Relaxed surfaces of V3Co2NiSi3 (Amm2)

Miller indices refer to the conventional cell with roughly a = 3.6 Å, b = 10.1 Å, c = 5.9 Å. A slab's termination, or an adsorbate's site, needn't be the most stable one. Unless it was free, the lattice is the bulk crystal's, which may come from another functional.

A (131) slab (20 Co, 10 Ni, 30 Si and 30 V atoms), relaxed in r2SCAN with the first 30 atoms held:
90
Lattice="9.36 0 0 -0.0068 10.1887 0 0 0 24.899" pbc="T T F"
Si 1.419 0.014 10.718
Si 6.096 5.108 10.718
Co 3.73 0 10.754
Co 8.407 5.094 10.754
Si 7.517 1.703 11.857
Si 2.824 3.412 11.872
Si 2.834 6.797 11.857
Si 7.5 8.507 11.872
V 5.022 2.148 12.048
V 0.352 2.962 12.035
V 0.338 7.242 12.048
V 5.029 8.056 12.035
Co 2.377 1.242 12.426
Ni 7.059 3.864 12.422
Co 7.054 6.336 12.426
Ni 2.375 8.958 12.422
V 9.216 0.023 12.651
V 4.533 5.118 12.651
Si 4.249 0.016 13.006
Co 6.559 0.002 13.042
Co 1.876 5.096 13.042
Si 8.925 5.11 13.006
Si 0.987 1.704 14.145
Si 5.663 6.799 14.145
Si 5.653 3.414 14.16
Si 0.969 8.509 14.16
V 7.851 2.15 14.337
V 3.182 2.964 14.323
V 3.168 7.244 14.337
V 7.858 8.058 14.323
Si 1.923 1.691 7.245
Si 6.569 3.412 7.241
Si 6.6 6.785 7.245
Si 1.886 8.506 7.241
V 8.765 2.254 7.601
V 4.097 2.831 7.611
V 4.082 7.349 7.601
V 8.773 7.926 7.611
Co 6.122 1.251 7.934
Ni 1.44 3.858 7.883
Co 1.439 6.345 7.934
Ni 6.117 8.953 7.883
V 8.314 5.073 8.061
V 3.63 10.167 8.061
Co 0.918 0.001 8.397
Si 7.981 0.003 8.373
Si 3.298 5.097 8.373
Co 5.595 5.095 8.397
Si 4.702 1.678 9.642
Si 0.026 3.429 9.629
Si 0.018 6.773 9.642
Si 4.702 8.523 9.629
V 2.226 2.14 9.747
V 6.888 2.962 9.724
V 6.902 7.235 9.747
V 2.204 8.057 9.724
Co 8.914 1.245 10.122
Ni 4.238 3.872 10.138
Co 4.23 6.339 10.122
Ni 8.914 8.966 10.138
V 6.431 0.023 10.346
V 1.747 5.117 10.346
Co 5.115 1.248 14.737
Ni 0.436 3.856 14.716
Co 0.431 6.342 14.737
Ni 5.113 8.951 14.716
V 2.712 0.029 14.954
V 7.388 5.124 14.954
Si 7.067 0.003 15.185
Si 2.383 5.098 15.185
Co 0.109 0.001 15.382
Co 4.786 5.095 15.382
Si 3.68 1.75 16.598
V 1.17 2.14 16.587
V 5.885 2.954 16.559
Si 8.396 3.391 16.623
Si 8.356 6.845 16.598
V 5.847 7.235 16.587
V 1.202 8.048 16.559
Si 3.713 8.485 16.623
Co 7.784 1.254 16.865
Ni 3.121 3.871 16.892
Co 3.101 6.348 16.865
Ni 7.797 8.965 16.892
V 5.454 0.039 17.061
V 0.771 5.133 17.061
Co 6.987 5.093 17.188
Co 2.304 10.187 17.188
Si 0.131 0.01 17.73
Si 4.808 5.104 17.73

A (102) slab (20 Co, 10 Ni, 30 Si and 30 V atoms), relaxed in r2SCAN with the first 30 atoms held:
90
Lattice="9.3566 0 0 0 10.1981 0 0 0 24.8806" pbc="T T F"
V 9.139 2.157 10.553
V 4.461 2.942 10.553
V 4.461 7.256 10.553
V 9.139 8.041 10.553
Si 6.649 1.711 10.74
Si 1.97 3.388 10.74
Si 1.97 6.81 10.74
Si 6.649 8.487 10.74
Ni 1.07 0 11.854
Si 3.389 0 11.879
Ni 5.748 5.099 11.854
Si 8.067 5.099 11.879
V 7.766 0 12.251
V 3.088 5.099 12.251
Co 5.244 1.242 12.478
Co 0.566 3.857 12.478
Co 0.566 6.341 12.478
Co 5.244 8.956 12.478
V 2.613 2.157 12.84
V 7.291 2.942 12.84
V 7.291 7.256 12.84
V 2.613 8.041 12.84
Si 0.122 1.711 13.027
Si 4.801 3.388 13.027
Si 4.801 6.81 13.027
Si 0.122 8.487 13.027
Ni 3.9 0 14.141
Ni 8.579 5.099 14.141
Si 6.219 0 14.166
Si 1.541 5.099 14.166
Si 7.253 0 7.324
Si 2.575 5.099 7.324
Ni 5.006 0 7.435
Ni 0.328 5.099 7.435
V 2.111 0 7.729
V 6.79 5.099 7.729
Co 9.065 1.246 7.995
Co 4.387 3.853 7.995
Co 4.387 6.345 7.995
Co 9.065 8.952 7.995
Si 3.841 1.721 8.309
V 6.335 2.18 8.343
V 1.657 2.919 8.343
Si 8.519 3.378 8.309
Si 8.519 6.821 8.309
V 1.657 7.279 8.343
V 6.335 8.018 8.343
Si 3.841 8.477 8.309
Si 0.616 0 9.629
Ni 7.627 0 9.618
Ni 2.948 5.099 9.618
Si 5.294 5.099 9.628
V 4.919 0 9.935
V 0.241 5.099 9.935
Co 2.466 1.251 10.186
Co 7.144 3.848 10.186
Co 7.144 6.35 10.186
Co 2.466 8.948 10.186
V 1.186 0 14.58
V 5.865 5.099 14.58
Co 8.061 1.24 14.776
Co 3.383 3.859 14.776
Co 3.383 6.339 14.776
Co 8.061 8.958 14.776
V 5.447 2.151 15.134
V 0.768 2.948 15.134
V 0.768 7.25 15.134
V 5.447 8.047 15.134
Si 2.944 1.691 15.252
Si 7.622 3.408 15.252
Si 7.622 6.79 15.252
Si 2.944 8.507 15.252
Ni 6.673 0 16.492
Si 8.982 0 16.52
Ni 1.995 5.099 16.492
Si 4.304 5.099 16.52
V 3.953 0 16.859
V 8.631 5.099 16.86
Co 1.466 1.259 16.96
Co 6.144 3.84 16.96
Co 6.144 6.358 16.96
Co 1.466 8.939 16.96
V 8.181 2.266 17.303
V 3.503 2.833 17.303
V 3.503 7.366 17.303
V 8.181 7.932 17.303
Si 5.701 1.696 17.653
Si 1.023 3.403 17.653
Si 1.023 6.795 17.653
Si 5.701 8.502 17.653

A (122) slab (12 Co, 6 Ni, 18 Si and 18 V atoms, net moment 5.2 μB), relaxed in r2SCAN with the first 18 atoms held:
54
Lattice="5.8861 0 0 2.9485 8.8834 0 0 0 26.3878" pbc="T T F"
Si 5.868 1.035 11.453
V 4.627 3.247 11.465
Co 3.656 0.77 11.831
Ni 6.597 5.255 11.77
V 2.478 7.464 11.786
Si 5.879 7.46 11.793
V 1.7 2.78 12.132
Si 2.946 4.996 12.14
Co 1.505 0.059 12.848
Si 5.868 4.016 13.54
V 4.627 6.228 13.552
Si 2.93 1.557 13.879
V 5.416 1.562 13.873
Co 3.656 3.751 13.918
Ni 6.597 8.236 13.857
V 7.586 5.761 14.219
Si 2.946 7.977 14.226
Co 1.505 3.04 14.934
Si 3.064 3.97 7.176
Si 5.865 1.54 7.612
V 7.539 5.964 7.598
Co 6.726 3.756 7.702
Ni 3.631 8.279 7.677
V 2.476 1.553 7.777
Si 5.878 7.936 7.778
V 4.585 5.759 8
Co 4.47 2.978 8.637
V 4.577 0.277 9.335
Si 2.939 6.985 9.395
Ni 6.598 2.286 9.72
V 2.495 4.482 9.679
Si 5.862 4.495 9.703
Co 6.572 6.718 9.704
V 4.683 8.71 10.006
Si 2.958 2.036 10.095
Co 4.44 5.97 10.756
Si 5.869 6.99 15.597
V 1.689 0.338 15.687
Ni 3.64 2.299 15.947
Si 2.933 4.539 15.949
V 5.428 4.54 16
Co 3.653 6.75 16.015
Si 5.869 2.054 16.241
V 7.571 8.704 16.391
Co 7.374 5.975 17.088
V 1.63 3.289 17.64
Si 2.895 1.146 17.844
Co 0.714 0.663 17.904
Ni 3.727 5.174 17.978
V 5.521 7.477 17.967
Si 2.998 7.351 18.141
V 4.807 2.743 18.322
Si 5.902 4.973 18.505
Co 4.514 0.065 18.939

A (140) slab (12 Co, 6 Ni, 18 Si and 18 V atoms, net moment 0.4 μB), relaxed in r2SCAN with the first 18 atoms held:
54
Lattice="5.8807 0 0 -2.9403 8.8861 0 0 0 26.4016" pbc="T T F"
Si 2.931 0.982 11.456
V 4.161 3.178 11.492
Co 5.166 0.712 11.841
Co 2.226 5.194 11.786
V 0.464 7.396 11.814
Si 2.925 7.396 11.814
V 1.22 2.728 12.135
Si -0.01 4.924 12.171
Ni 1.423 0 12.858
Si 2.931 3.962 13.544
V -1.72 6.158 13.58
Si -0.015 1.49 13.902
V 3.404 1.49 13.902
Co -0.715 3.693 13.929
Co 2.226 8.174 13.874
V 1.22 5.708 14.223
Si -0.01 7.904 14.259
Ni 1.423 2.98 14.946
Si -0.148 3.891 7.167
Si 2.905 1.445 7.642
V 0.411 1.438 7.745
Co 2.076 3.653 7.733
V 1.305 5.836 7.67
Co -0.678 8.177 7.693
Si 2.909 7.847 7.813
V -1.66 5.69 7.993
Ni 4.316 2.92 8.657
V 4.186 0.205 9.344
Si -0.01 6.903 9.423
Co 2.2 2.228 9.729
V 0.418 4.387 9.702
Si 2.916 4.429 9.734
Co 2.234 6.663 9.74
V -1.748 8.628 9.976
Si -0.031 1.946 10.104
Ni -1.512 5.904 10.779
Si 2.921 6.92 15.612
V 1.173 0.25 15.697
Si -0.034 4.482 15.945
Co -0.707 2.225 15.976
V 3.384 4.463 16.036
Co -0.718 6.706 16.048
Si 2.921 1.96 16.284
V 1.219 8.64 16.383
Ni 1.409 5.905 17.052
V 1.24 3.188 17.685
Si 0.02 1.046 17.864
Co 2.245 0.586 17.98
Co -0.833 5.094 17.982
V 3.358 7.405 17.988
Si 0.009 7.261 18.235
V 4.064 2.761 18.252
Si 2.83 4.913 18.541
Ni 4.311 0.017 18.953
